Relaxed surfaces of CdI2Se3 (P-3)

Miller indices refer to the conventional cell with roughly a = 7.4 Å, c = 27.5 Å. A slab's termination, or an adsorbate's site, needn't be the most stable one. Unless it was free, the lattice is the bulk crystal's, which may come from another functional.

A (0001) slab (6 Cd, 12 I and 18 Se atoms), relaxed in r2SCAN with the first 18 atoms held:
36
Lattice="7.4271 0 0 -3.7136 6.4321 0 0 0 38.2741" pbc="T T F"
Se 4.171 0.087 12.262
Se 1.703 2.777 12.262
Se 5.266 3.569 12.262
I -1.216 2.129 15.918
I 2.478 4.315 15.918
I -1.262 6.42 15.918
Cd 3.714 2.144 17.597
Cd 0 4.288 17.633
Cd 0 0 17.67
I 4.929 0.015 19.348
I 1.262 2.156 19.348
I 4.95 4.261 19.348
Se -0.496 2.05 22.987
Se 2.187 4.978 22.987
Se -1.691 5.837 22.987
Se 5.404 0.595 24.015
Se 1.527 1.454 24.015
Se 4.21 4.382 24.015
Se -1.569 2.879 7.193
Se 2.005 3.634 7.193
Se -0.436 6.351 7.193
Se 0.436 2.228 8.224
Se -2.002 4.941 8.224
Se 1.566 5.695 8.224
Se 2.158 0.719 11.231
Se 5.725 1.509 11.231
Se 3.258 4.204 11.231
I -1.236 2.161 27.65
I 2.46 4.281 27.65
I -1.224 6.422 27.65
Cd 0 0 29.345
Cd 3.714 2.144 29.367
Cd 0 4.288 29.385
I 4.961 0.005 31.08
I 1.237 2.133 31.08
I 4.942 4.294 31.08

A (0001) slab (6 Cd, 12 I and 18 Se atoms), relaxed in r2SCAN with the first 24 atoms held:
36
Lattice="7.4271 0 0 -3.7136 6.4321 0 0 0 38.9211" pbc="T T F"
I -1.216 2.129 11.878
I 2.478 4.315 11.878
I -1.262 6.42 11.878
Cd 0 0 13.629
Cd 3.714 2.144 13.556
Cd 0 4.288 13.592
I 4.929 0.015 15.308
I 1.262 2.156 15.308
I 4.95 4.261 15.308
Se -0.496 2.05 18.947
Se 2.187 4.978 18.947
Se -1.691 5.837 18.947
Se 5.404 0.595 19.974
Se 1.527 1.454 19.974
Se 4.21 4.382 19.974
I -1.236 2.171 23.614
I 2.451 4.276 23.614
I -1.215 6.417 23.614
Cd 0 0 25.292
Cd 3.714 2.144 25.329
Cd 0 4.288 25.365
I 4.976 0.012 27.044
I 1.236 2.117 27.044
I 4.929 4.303 27.044
Se 2.169 0.706 7.197
Se 5.731 1.526 7.197
Se 3.24 4.201 7.197
Se 4.188 0.093 8.224
Se 1.7 2.759 8.224
Se 5.253 3.58 8.224
Se -1.539 2.852 30.697
Se 2.013 3.673 30.697
Se -0.474 6.339 30.697
Se 0.473 2.231 31.724
Se -2.018 4.906 31.724
Se 1.544 5.726 31.724

A (11-24) slab (24 Cd, 48 I and 72 Se atoms), relaxed in r2SCAN with the first 70 atoms held:
144
Lattice="12.8641 0 0 0 31.3 0 0 0 30.1317" pbc="T T F"
Se 12.145 13.301 12.246
Se 10.636 16.758 12.316
Se 11.41 30.123 12.331
Se 4.923 13.371 12.375
Se 6.519 18.099 12.631
I 4.315 22.277 12.674
I 8.561 22.286 12.692
I 12.852 22.264 12.65
Cd 6.432 24.405 12.93
Cd 10.72 24.372 12.948
Cd 2.144 24.34 12.965
Se 10.088 12.61 13.136
I 0.015 26.459 13.203
I 4.261 26.469 13.222
I 8.588 26.481 13.245
Se 2.05 30.612 13.239
Se 2.864 12.681 13.268
Se 10.815 0.688 13.624
I 4.276 4.819 13.618
I 8.603 4.831 13.641
Se 10.001 18.619 13.595
I 12.849 4.841 13.66
Se 2.777 18.69 13.727
Cd 2.144 6.928 13.915
Cd 6.432 6.895 13.933
Cd 10.72 6.96 13.898
I 0.012 9.036 14.213
I 4.303 9.014 14.171
I 8.549 9.023 14.189
Se 6.345 13.201 14.232
Se 1.454 1.177 14.532
Se 2.229 14.542 14.547
Se 7.941 17.929 14.488
Se 0.719 17.999 14.617
Se 7.027 1.255 14.676
Se 12.269 0.508 15.456
Se 5.713 15.064 15.515
Se 4.978 0.585 15.6
Se 11.355 15.133 15.644
Se 4.203 18.52 15.585
Se 0.087 19.861 15.899
I 6.42 24.026 15.919
I 10.747 24.039 15.942
I 2.129 24.049 15.96
Cd 4.288 26.135 16.216
Cd 8.576 26.103 16.234
Cd 0 26.167 16.199
Se 3.655 14.372 16.404
Se 8.482 1.075 16.508
Se 9.296 14.443 16.537
I 2.156 28.244 16.513
I 6.447 28.221 16.472
I 10.693 28.231 16.49
Se 4.382 2.45 16.893
I 2.171 6.594 16.91
I 6.417 6.603 16.928
I 10.708 6.581 16.887
Se 3.569 20.381 16.864
Se 9.209 20.453 16.996
Cd 0 8.657 17.202
Cd 4.288 8.722 17.167
Cd 8.576 8.69 17.184
I 10.735 10.776 17.44
I 2.117 10.786 17.458
I 6.444 10.798 17.481
Se 12.777 14.963 17.501
Se 7.886 2.939 17.8
Se 8.661 16.304 17.816
Se 1.509 19.692 17.757
Se 7.151 19.761 17.886
Se 2.234 14.79 7.546
Se 5.788 28.537 8.317
Se 0.066 14.956 8.423
I 1.709 21.017 8.685
I 10.325 20.939 8.754
I 5.938 20.706 8.907
Se 12.83 17.216 9.023
Se 11.282 11.624 9.107
Se 3.689 28.942 9.275
Se 3.538 14.818 9.498
I 6.898 3.431 9.75
I 2.59 3.585 9.669
I 11.219 3.35 9.806
Cd 8.148 22.299 9.826
Cd 3.953 22.519 9.791
Cd 12.527 22.595 9.77
Se 3.869 31.209 9.849
I 6.548 24.665 9.897
Se 9.233 10.943 10.026
I 2.284 24.832 9.976
I 10.841 24.857 9.979
Se 3.424 17.069 10.136
Se 7.159 28.436 10.216
Se 9.246 16.978 10.439
Cd 9.011 4.949 10.765
Cd 0.334 5.107 10.777
Cd 4.703 5.056 10.751
Se 7.346 30.703 10.804
I 10.649 7.276 10.878
I 6.339 7.357 10.934
Se 12.735 11.439 10.929
I 2.005 7.414 10.952
Se 1.241 17.214 11.006
Se 8.643 12.818 11.298
Se 7.183 16.271 11.313
Se 0.606 30.805 11.4
Se 5.236 31.104 11.767
Se 1.196 1.958 18.364
Se 5.826 2.258 18.732
Se 12.113 16.791 18.819
Se 10.654 20.244 18.834
Se 5.191 15.848 19.126
Se 6.561 21.623 19.202
I 4.427 25.648 19.18
I 0.093 25.705 19.198
Se 11.951 2.36 19.328
I 8.647 25.787 19.254
Cd 1.729 28.006 19.381
Cd 6.098 27.955 19.354
Cd 10.286 28.114 19.367
Se 10.051 16.084 19.692
Se 12.137 4.626 19.916
Se 3.008 15.993 19.996
Se 10.064 22.12 20.106
I 4.148 8.23 20.156
I 8.455 8.206 20.152
I 12.748 8.397 20.234
Se 2.563 1.853 20.283
Cd 2.479 10.544 20.341
Cd 11.149 10.763 20.306
I 8.077 29.713 20.325
Cd 6.77 10.467 20.361
I 12.398 29.632 20.382
I 3.842 29.477 20.463
Se 2.894 18.244 20.634
Se 2.744 4.12 20.856
Se 8.014 21.438 21.024
Se 6.466 15.846 21.109
I 0.494 12.357 21.225
I 4.723 12.045 21.447
I 8.972 12.124 21.378
Se 6.366 18.107 21.709
Se 0.644 4.525 21.815
Se 4.198 18.272 22.586

A (11-20) slab (24 Cd, 48 I and 72 Se atoms), relaxed in r2SCAN with the first 48 atoms held:
144
Lattice="12.8641 0 0 0 27.5508 0 0 0 29.5667" pbc="T T F"
Se 8.482 27.037 12.431
Se 12.777 11.24 12.469
Se 4.203 15.28 12.47
Cd 6.432 5.831 12.927
Cd 2.144 5.868 12.927
Cd 10.72 5.905 12.927
Cd 2.144 21.646 12.927
Cd 6.432 21.72 12.927
Cd 10.72 21.683 12.927
Se 4.382 0.514 13.423
Se 8.661 12.271 13.383
Se 0.087 16.311 13.384
I 4.303 7.583 14.142
I 0.015 23.398 14.142
I 0.012 7.583 14.189
I 8.549 7.583 14.162
I 4.261 23.398 14.163
I 8.588 23.398 14.189
Se 7.886 0.514 14.454
Se 12.145 12.271 14.482
Se 3.569 16.311 14.479
Se 0.595 0.514 14.617
Se 4.923 12.271 14.629
Se 9.209 16.311 14.63
Se 10.088 11.24 14.937
Se 1.509 15.28 14.938
Se 5.837 27.037 14.95
Se 2.864 11.24 15.087
Se 7.151 15.28 15.085
Se 11.41 27.037 15.113
I 2.171 4.153 15.404
I 6.417 4.153 15.425
I 10.708 4.153 15.378
I 2.129 19.968 15.425
I 6.42 19.968 15.378
I 10.747 19.968 15.404
Se 2.05 27.037 16.144
Se 6.345 11.24 16.183
Se 10.636 15.28 16.184
Cd 0 5.831 16.64
Cd 4.288 5.905 16.64
Cd 8.576 5.868 16.64
Cd 8.576 21.646 16.64
Cd 0 21.72 16.64
Cd 4.288 21.683 16.64
Se 10.815 0.514 17.136
Se 2.229 12.271 17.096
Se 6.519 16.311 17.097
Se 0.947 0.079 7.125
Se 8.953 16.018 7.215
Se 5.057 12.103 7.269
I 5.84 4.61 7.621
I 1.54 20.418 7.631
I 5.802 20.359 7.62
I 10.127 20.424 7.63
I 1.557 4.549 7.655
I 10.103 4.467 7.665
Se 3.302 10.646 7.806
Se 6.713 15.707 7.822
Se 12.019 26.279 7.785
Se 10.083 14.767 8.847
Se 6.631 11.654 8.943
Se 2.495 27.298 8.86
Cd 8.048 5.434 9.304
Cd 12.309 5.352 9.286
Cd 3.763 5.477 9.277
Cd 3.747 21.25 9.301
Cd 8.016 21.173 9.284
Cd 12.329 21.304 9.286
Se 11.045 0.012 9.487
Se 2.338 11.714 9.659
Se 6.526 17.08 9.708
I 10.888 7.51 10.436
I 6.612 23.332 10.449
I 2.27 7.543 10.49
I 6.582 7.536 10.486
I 2.304 23.354 10.493
I 10.868 23.385 10.503
Se 1.509 1.018 10.571
Se 9.891 16.136 10.735
Se 5.653 12.733 10.792
Se 6.995 0.458 10.902
Se 11.332 12.221 10.906
Se 2.766 16.268 10.895
Se 3.909 11.25 11.339
Se 12.566 27.232 11.25
Se 9.294 11.17 11.407
Se 0.712 15.249 11.383
Se 7.643 15.81 11.355
Se 4.982 26.942 11.446
I 4.239 4.014 11.721
I 12.833 19.835 11.722
I 8.558 4.017 11.78
I 12.799 4.033 11.82
I 4.295 19.835 11.773
I 8.562 19.848 11.797
I 6.497 23.518 17.747
I 2.137 7.716 17.793
I 6.464 7.715 17.844
I 10.734 7.703 17.769
I 2.193 23.536 17.846
I 10.738 23.534 17.786
Se 1.45 0.609 18.121
Se 11.654 11.741 18.212
Se 5.72 12.302 18.184
Se 2.523 16.301 18.228
Se 10.002 16.381 18.159
Se 6.73 0.318 18.317
Se 3.666 11.283 18.671
Se 7.965 15.33 18.661
Se 12.302 27.093 18.664
Se 9.405 11.415 18.831
Se 0.779 14.818 18.775
Se 4.923 26.533 18.995
I 4.128 4.197 19.073
I 8.428 4.166 19.063
I 12.685 4.219 19.117
I 4.163 20.008 19.077
I 8.408 20.041 19.13
I 12.715 20.015 19.081
Se 12.77 10.471 19.859
Se 4.094 15.837 19.908
Se 8.252 27.538 20.079
Cd 6.967 6.247 20.281
Cd 2.685 6.301 20.266
Cd 11.28 6.378 20.283
Cd 2.67 22.074 20.289
Cd 11.248 22.117 20.263
Cd 6.987 22.199 20.281
Se 12.665 15.897 20.623
Se 3.937 0.253 20.707
Se 9.214 12.784 20.72
Se 12.583 11.844 21.744
Se 7.277 1.272 21.782
Se 3.13 16.904 21.761
I 4.892 7.133 21.936
I 9.169 7.127 21.937
I 0.631 7.192 21.947
I 0.592 22.941 21.945
I 4.875 23.002 21.912
I 9.193 23.083 21.901
Se 1.375 15.448 22.297
Se 10.343 11.533 22.351
Se 5.485 27.471 22.441

A (2-1-12) slab (24 Cd, 48 I and 72 Se atoms), relaxed in r2SCAN with the first 72 atoms held:
144
Lattice="12.8641 0 0 0 28.5343 0 0 0 31.8225" pbc="T T F"
I 4.276 1.439 12.457
I 8.603 1.432 12.483
I 12.849 1.426 12.503
Se 10.636 12.939 12.546
Se 2.229 9.796 12.644
I 0.015 21.308 12.688
I 4.261 21.303 12.708
I 8.588 21.296 12.733
I 2.129 17.663 13.033
I 6.42 17.675 12.988
I 10.747 17.668 13.014
Se 4.382 26.002 13.208
Se 5.713 9.51 13.705
Se 6.519 13.697 13.697
Se 11.355 9.471 13.847
Se 3.655 8.396 13.876
Se 9.296 8.357 14.021
Cd 6.432 2.73 14.113
Cd 2.144 2.766 14.122
Cd 10.72 2.801 14.132
Se 7.886 25.733 14.203
Se 5.837 24.612 14.415
Se 0.595 25.691 14.361
Cd 8.576 18.967 14.644
Se 11.41 24.569 14.572
Cd 0 19.038 14.663
Cd 4.288 19.002 14.653
Se 10.001 13.412 14.754
Se 7.941 12.297 14.929
Se 2.777 13.372 14.9
Se 12.777 8.071 15.079
Se 0.719 12.259 15.07
Se 2.05 24.301 15.568
I 4.303 4.105 15.742
I 0.012 4.093 15.788
I 8.549 4.1 15.762
I 10.708 0.472 16.043
I 2.171 0.465 16.068
I 6.417 0.46 16.088
Se 4.203 11.972 16.132
Se 8.661 8.829 16.229
I 2.156 20.33 16.318
I 6.447 20.342 16.273
I 10.693 20.336 16.293
I 4.315 16.701 16.599
I 8.561 16.696 16.619
I 12.852 16.708 16.574
Se 10.815 25.035 16.793
Se 12.145 8.543 17.291
Se 0.087 12.73 17.282
Se 4.923 8.505 17.432
Se 10.088 7.429 17.461
Se 2.864 7.39 17.607
Cd 0 1.764 17.698
Cd 4.288 1.835 17.718
Cd 8.576 1.8 17.708
Se 1.454 24.767 17.789
Se 7.027 24.724 17.947
Se 12.269 23.645 18
Cd 2.144 18 18.229
Cd 10.72 18.035 18.239
Cd 6.432 18.071 18.248
Se 4.978 23.603 18.158
Se 3.569 12.445 18.34
Se 1.509 11.33 18.515
Se 9.209 12.406 18.485
Se 6.345 7.105 18.665
Se 7.151 11.292 18.656
Se 8.482 23.334 19.154
I 2.117 3.134 19.348
I 10.735 3.139 19.328
I 6.444 3.127 19.373
Se 0.475 27.341 7.165
Se 11.066 26.999 7.609
Se 0.732 15.079 8.205
Se 1.455 25.587 8.365
I 1.663 3.081 8.677
I 10.21 3.066 8.686
I 5.971 3.225 8.724
Se 2.667 16.318 8.668
I 8.957 19.276 9.235
I 0.38 19.403 9.168
I 4.691 19.444 9.179
Se 4.197 14.653 9.288
Se 10.895 27.783 9.81
Se 4.913 10.426 10.271
Se 2.871 9.285 10.443
Se 12.847 14.589 10.372
Cd 12.446 3.487 10.496
Cd 3.858 3.566 10.515
Cd 8.203 3.607 10.578
Se 1.3 26.344 10.575
Se 7.02 26.673 10.775
Se 1.492 12.892 10.99
Cd 2.451 19.769 11.045
Se 4.97 25.544 10.984
Se 11.871 26.034 11.049
Cd 6.748 19.831 11.064
Cd 11.042 19.801 11.052
Se 9.183 14.312 11.305
Se 3.458 14.085 11.448
Se 6.34 9.035 11.491
Se 7.141 13.187 11.494
Se 8.452 25.256 11.972
I 2.204 5.106 12.226
I 10.842 5.118 12.192
I 6.556 5.138 12.307
I 4.371 27.968 19.542
I 0.078 27.973 19.608
I 8.707 27.956 19.553
Se 2.232 7.892 19.81
Se 10.617 11.063 19.798
I 4.215 19.522 19.826
I 12.812 19.516 19.839
I 8.549 19.477 19.892
I 10.879 15.741 20.127
I 6.539 15.777 20.131
I 2.246 15.802 20.22
Se 4.407 24.031 20.398
Se 6.48 11.804 20.849
Se 9.387 6.755 20.894
Se 5.726 7.63 20.866
Se 3.675 6.524 21.065
Cd 6.06 0.937 21.257
Cd 1.758 0.996 21.293
Cd 10.371 0.992 21.265
Se 11.355 7.936 21.379
Se 7.902 23.811 21.37
Se 5.879 22.643 21.572
Cd 12.376 17.444 21.827
Cd 8.07 17.407 21.854
Cd 3.751 17.541 21.877
Se 12.858 6.222 21.966
Se 9.929 11.624 21.969
Se 7.9 10.459 22.127
Se 8.644 6.138 23.041
I 8.118 1.277 23.121
I 3.849 1.434 23.097
I 12.411 1.336 23.163
Se 10.164 4.452 23.624
I 10.155 17.724 23.68
I 5.862 17.901 23.665
I 1.547 17.973 23.684
Se 12.104 5.673 24.117
